Relaxed surfaces of W2OsN (P-6m2)

Miller indices refer to the conventional cell with roughly a = 2.8 Å, c = 7.2 Å. A slab's termination, or an adsorbate's site, needn't be the most stable one. Unless it was free, the lattice is the bulk crystal's, which may come from another functional.

A (0001) slab (4 N, 4 Os and 8 W atoms), relaxed in r2SCAN:
16
Lattice="2.8394 0 0 0 4.918 0 0 0 29.1287" pbc="T T F"
N 1.42 0.706 7.669
W 0 1.673 8.699
W 1.42 4.086 8.803
Os 1.42 0.815 10.957
Os 0 3.325 11.01
W 0 1.652 13.135
W 1.42 4.115 13.136
N 1.42 0.833 14.562
N 0 3.292 14.567
W 0 1.656 15.992
W 1.42 4.111 15.993
Os 1.42 0.866 18.119
Os 0 3.274 18.172
W 0 1.627 20.326
W 1.42 4.132 20.43
N 0 3.165 21.459

A (0001) slab (2 N, 2 Os and 4 W atoms), relaxed in r2SCAN with the first 3 atoms held:
8
Lattice="2.8394 0 0 -1.4197 2.459 0 0 0 26.9551" pbc="T T F"
N 1.42 0.82 10.967
W 0 1.639 12.391
Os 1.42 0.82 14.564
Os 1.42 0.82 7.498
W 0 1.639 9.521
W 0 1.639 16.724
N 1.42 0.82 18.161
W 0 1.639 19.548

A (10-10) slab (6 N, 6 Os and 12 W atoms), relaxed in r2SCAN with the first 8 atoms held:
24
Lattice="2.8394 0 0 0 7.1944 0 0 0 27.8548" pbc="T T F"
W 1.42 1.424 12.288
W 1.42 5.771 12.288
N 0 0 13.108
Os 0 3.597 13.108
W 0 1.424 14.747
W 0 5.771 14.747
N 1.42 0 15.567
Os 1.42 3.597 15.567
W 1.42 1.477 7.433
W 1.42 5.717 7.433
N 0 0 8.135
Os 0 3.597 8.249
W 0 1.403 9.819
W 0 5.791 9.819
Os 1.42 3.597 10.647
N 1.42 0 10.651
W 1.42 1.421 17.211
W 1.42 5.773 17.211
N 0 0 18.01
Os 0 3.597 18.025
W 0 1.406 19.71
W 0 5.788 19.71
Os 1.42 3.597 20.278
N 1.42 0 20.36

A (20-21) slab (9 N, 9 Os and 18 W atoms), relaxed in r2SCAN with the first 14 atoms held:
36
Lattice="2.8394 0 0 1.4197 14.5973 0 0 0 25.4833" pbc="T T F"
N 1.42 6.401 10.842
W 2.839 12.228 11.006
Os 1.42 9.947 11.448
W 1.42 0.437 11.485
N 1.42 13.493 12.054
W 1.42 4.722 12.218
Os 2.839 2.441 12.66
W 1.42 7.528 12.697
N 2.839 5.987 13.266
W 1.42 11.813 13.43
W 2.839 0.022 13.909
Os 2.839 9.533 13.871
N 2.839 13.078 14.477
W 2.839 4.308 14.642
W 1.42 5.439 7.428
W 1.42 8.38 7.929
Os 2.839 3.341 7.986
N 2.839 6.828 8.344
W 1.42 12.578 8.642
W 2.839 0.884 9.015
Os 2.839 10.341 9.091
N 2.839 13.901 9.576
W 2.839 5.099 9.796
Os 1.42 2.84 10.3
W 2.839 7.895 10.262
Os 1.42 2.028 15.094
W 2.839 7.118 15.102
N 1.42 5.605 15.666
W 2.839 11.421 15.915
Os 1.42 9.085 16.162
W 2.839 14.185 16.38
N 1.42 12.676 16.789
W 1.42 3.898 17.115
Os 2.839 1.665 17.301
W 1.42 6.673 17.462
N 2.839 5.246 17.955
